Relaxed structures: Be3ZnSe4

In Be3ZnSe4, one Zn atom in 8 was replaced by B, Cu or Ag. All runs used one cell of 64 atoms, in which the atoms and the lattice relaxed.

Be3ZnSe4 (P-43m), relaxed in SG4 (VASP):
{"group": "P-43m", "cell": {"a": 5.254}, "sites": [["Be", "3c", 0, 0.5, 0.5], ["Se", "4e", 0.2626, 0.2626, 0.7374], ["Zn", "1a", 0, 0, 0]]}

Be3ZnSe4 (P-43m), relaxed in r2SCAN+D3(BJ) (our DFT code):
{"group": "P-43m", "cell": {"a": 5.263}, "sites": [["Be", "3c", 0, 0.5, 0.5], ["Se", "4e", 0.262, 0.262, 0.738], ["Zn", "1a", 0, 0, 0]]}

Be3ZnSe4 (P-43m), relaxed in HSE12 (our DFT code):
{"group": "P-43m", "cell": {"a": 5.285}, "sites": [["Be", "3c", 0, 0.5, 0.5], ["Se", "4e", 0.2627, 0.2627, 0.7373], ["Zn", "1a", 0, 0, 0]]}

B substituting for Zn in Be3ZnSe4 (P-43m), 1 in 8, relaxed in r2SCAN (our DFT code):
{"group": "P-43m", "cell": {"a": 10.531}, "sites": [["B", "1a", 0, 0, 0], ["Be", "12i", 0.0039, 0.2472, 0.7528], ["Be", "12i", 0.2501, 0.2501, 0.4987], ["Se", "4e", 0.1169, 0.1169, 0.1169], ["Se", "4e", 0.3691, 0.3691, 0.6309], ["Se", "12i", 0.1295, 0.3661, 0.3661], ["Se", "12i", 0.1312, 0.1312, 0.6304], ["Zn", "1b", 0.5, 0.5, 0.5], ["Zn", "3c", 0, 0.5, 0.5], ["Zn", "3d", 0, 0, 0.5]]}

B substituting for Zn in Be3ZnSe4 (P-43m), 1 in 8, relaxed in PBEsol (our DFT code):
{"group": "P-43m", "cell": {"a": 10.464}, "sites": [["B", "1a", 0, 0, 0], ["Be", "12i", 0.0035, 0.2469, 0.7531], ["Be", "12i", 0.2501, 0.2501, 0.4987], ["Se", "4e", 0.1168, 0.1168, 0.1168], ["Se", "4e", 0.3689, 0.3689, 0.6311], ["Se", "12i", 0.1297, 0.3658, 0.3658], ["Se", "12i", 0.1314, 0.1314, 0.6306], ["Zn", "1b", 0.5, 0.5, 0.5], ["Zn", "3c", 0, 0.5, 0.5], ["Zn", "3d", 0, 0, 0.5]]}

B substituting for Zn in Be3ZnSe4 (P-43m), 1 in 8, relaxed in SG4 (VASP):
{"group": "P-43m", "cell": {"a": 10.45}, "sites": [["B", "1a", 0, 0, 0], ["Be", "12i", 0.0034, 0.2467, 0.7533], ["Be", "12i", 0.2502, 0.2502, 0.4986], ["Se", "4e", 0.1167, 0.1167, 0.1167], ["Se", "4e", 0.3687, 0.3687, 0.6313], ["Se", "12i", 0.1298, 0.3655, 0.3655], ["Se", "12i", 0.1316, 0.1316, 0.6308], ["Zn", "1b", 0.5, 0.5, 0.5], ["Zn", "3c", 0, 0.5, 0.5], ["Zn", "3d", 0, 0, 0.5]]}

B substituting for Zn in Be3ZnSe4 (P-43m), 1 in 8, relaxed in r2SCAN+D3(BJ) (our DFT code):
{"group": "P-43m", "cell": {"a": 10.472}, "sites": [["B", "1a", 0, 0, 0], ["Be", "12i", 0.0036, 0.2471, 0.7529], ["Be", "12i", 0.2501, 0.2501, 0.4987], ["Se", "4e", 0.1171, 0.1171, 0.1171], ["Se", "4e", 0.369, 0.369, 0.631], ["Se", "12i", 0.1295, 0.366, 0.366], ["Se", "12i", 0.1312, 0.1312, 0.6305], ["Zn", "1b", 0.5, 0.5, 0.5], ["Zn", "3c", 0, 0.5, 0.5], ["Zn", "3d", 0, 0, 0.5]]}

B substituting for Zn in Be3ZnSe4 (P-43m), 1 in 8, relaxed in HSE06 (our DFT code):
{"group": "P-43m", "cell": {"a": 10.525}, "sites": [["B", "1a", 0, 0, 0], ["Be", "12i", 0.0032, 0.2464, 0.7536], ["Be", "12i", 0.2499, 0.2499, 0.4985], ["Se", "4e", 0.1173, 0.1173, 0.1173], ["Se", "4e", 0.3686, 0.3686, 0.6314], ["Se", "12i", 0.1299, 0.3655, 0.3655], ["Se", "12i", 0.1316, 0.1316, 0.6311], ["Zn", "1b", 0.5, 0.5, 0.5], ["Zn", "3c", 0, 0.5, 0.5], ["Zn", "3d", 0, 0, 0.5]]}

Cu substituting for Zn in Be3ZnSe4 (P-43m), 1 in 8, spin-polarized, relaxed in r2SCAN (our DFT code):
{"group": "P-43m", "cell": {"a": 10.574}, "sites": [["Be", "12i", 0.0002, 0.2488, 0.2488], ["Be", "12i", 0.2498, 0.2498, 0.5], ["Cu", "1a", 0, 0, 0], ["Se", "4e", 0.1293, 0.1293, 0.1293], ["Se", "4e", 0.369, 0.369, 0.631], ["Se", "12i", 0.1308, 0.1308, 0.6311], ["Se", "12i", 0.1309, 0.3689, 0.3689], ["Zn", "1b", 0.5, 0.5, 0.5], ["Zn", "3c", 0, 0.5, 0.5], ["Zn", "3d", 0, 0, 0.5]]}

Cu substituting for Zn in Be3ZnSe4 (P-43m), 1 in 8, spin-polarized, relaxed in PBEsol (our DFT code) (doubtful):
{"group": "P-43m", "cell": {"a": 10.505}, "sites": [["Be", "12i", 0.0006, 0.2486, 0.2486], ["Be", "12i", 0.2497, 0.2497, 0.5001], ["Cu", "1a", 0, 0, 0], ["Se", "4e", 0.129, 0.129, 0.129], ["Se", "4e", 0.3688, 0.3688, 0.6312], ["Se", "12i", 0.131, 0.131, 0.6314], ["Se", "12i", 0.1311, 0.3686, 0.3686], ["Zn", "1b", 0.5, 0.5, 0.5], ["Zn", "3c", 0, 0.5, 0.5], ["Zn", "3d", 0, 0, 0.5]]}

Cu substituting for Zn in Be3ZnSe4 (P-43m), 1 in 8, spin-polarized, relaxed in r2SCAN+D3(BJ) (our DFT code):
{"group": "P-43m", "cell": {"a": 10.514}, "sites": [["Be", "12i", 0.0003, 0.2488, 0.2488], ["Be", "12i", 0.2498, 0.2498, 0.5], ["Cu", "1a", 0, 0, 0], ["Se", "4e", 0.1293, 0.1293, 0.1293], ["Se", "4e", 0.369, 0.369, 0.631], ["Se", "12i", 0.1309, 0.1309, 0.6312], ["Se", "12i", 0.131, 0.3688, 0.3688], ["Zn", "1b", 0.5, 0.5, 0.5], ["Zn", "3c", 0, 0.5, 0.5], ["Zn", "3d", 0, 0, 0.5]]}

Ag substituting for Zn in Be3ZnSe4 (P-43m), 1 in 8, spin-polarized, relaxed in r2SCAN (our DFT code):
{"group": "P-43m", "cell": {"a": 10.604}, "sites": [["Ag", "1a", 0, 0, 0], ["Be", "12i", 0.0006, 0.2507, 0.2507], ["Be", "12i", 0.25, 0.25, 0.5005], ["Se", "4e", 0.1373, 0.1373, 0.1373], ["Se", "4e", 0.3691, 0.3691, 0.6309], ["Se", "12i", 0.1308, 0.1308, 0.631], ["Se", "12i", 0.1315, 0.3701, 0.3701], ["Zn", "1b", 0.5, 0.5, 0.5], ["Zn", "3c", 0, 0.5, 0.5], ["Zn", "3d", 0, 0, 0.5]]}

Ag substituting for Zn in Be3ZnSe4 (P-43m), 1 in 8, spin-polarized, relaxed in PBEsol (our DFT code) (doubtful):
{"group": "P-43m", "cell": {"a": 10.534}, "sites": [["Ag", "1a", 0, 0, 0], ["Be", "12i", 0.0007, 0.2506, 0.2506], ["Be", "12i", 0.2499, 0.2499, 0.5004], ["Se", "4e", 0.1369, 0.1369, 0.1369], ["Se", "4e", 0.3689, 0.3689, 0.6311], ["Se", "12i", 0.131, 0.131, 0.6312], ["Se", "12i", 0.1316, 0.3699, 0.3699], ["Zn", "1b", 0.5, 0.5, 0.5], ["Zn", "3c", 0, 0.5, 0.5], ["Zn", "3d", 0, 0, 0.5]]}

Ag substituting for Zn in Be3ZnSe4 (P-43m), 1 in 8, spin-polarized, relaxed in r2SCAN+D3(BJ) (our DFT code):
{"group": "P-43m", "cell": {"a": 10.544}, "sites": [["Ag", "1a", 0, 0, 0], ["Be", "12i", 0.0005, 0.2508, 0.2508], ["Be", "12i", 0.2499, 0.2499, 0.5004], ["Se", "4e", 0.1373, 0.1373, 0.1373], ["Se", "4e", 0.369, 0.369, 0.631], ["Se", "12i", 0.1309, 0.1309, 0.6311], ["Se", "12i", 0.1316, 0.3701, 0.3701], ["Zn", "1b", 0.5, 0.5, 0.5], ["Zn", "3c", 0, 0.5, 0.5], ["Zn", "3d", 0, 0, 0.5]]}

Ag substituting for Zn in Be3ZnSe4 (P-43m), 1 in 8, spin-polarized, relaxed in HSE06 (our DFT code):
{"group": "P-43m", "cell": {"a": 10.597}, "sites": [["Ag", "1a", 0, 0, 0], ["Be", "12i", 0.0004, 0.2507, 0.2507], ["Be", "12i", 0.25, 0.25, 0.5004], ["Se", "4e", 0.1375, 0.1375, 0.1375], ["Se", "4e", 0.3687, 0.3687, 0.6313], ["Se", "12i", 0.1313, 0.1313, 0.6314], ["Se", "12i", 0.1319, 0.3696, 0.3696], ["Zn", "1b", 0.5, 0.5, 0.5], ["Zn", "3c", 0, 0.5, 0.5], ["Zn", "3d", 0, 0, 0.5]]}
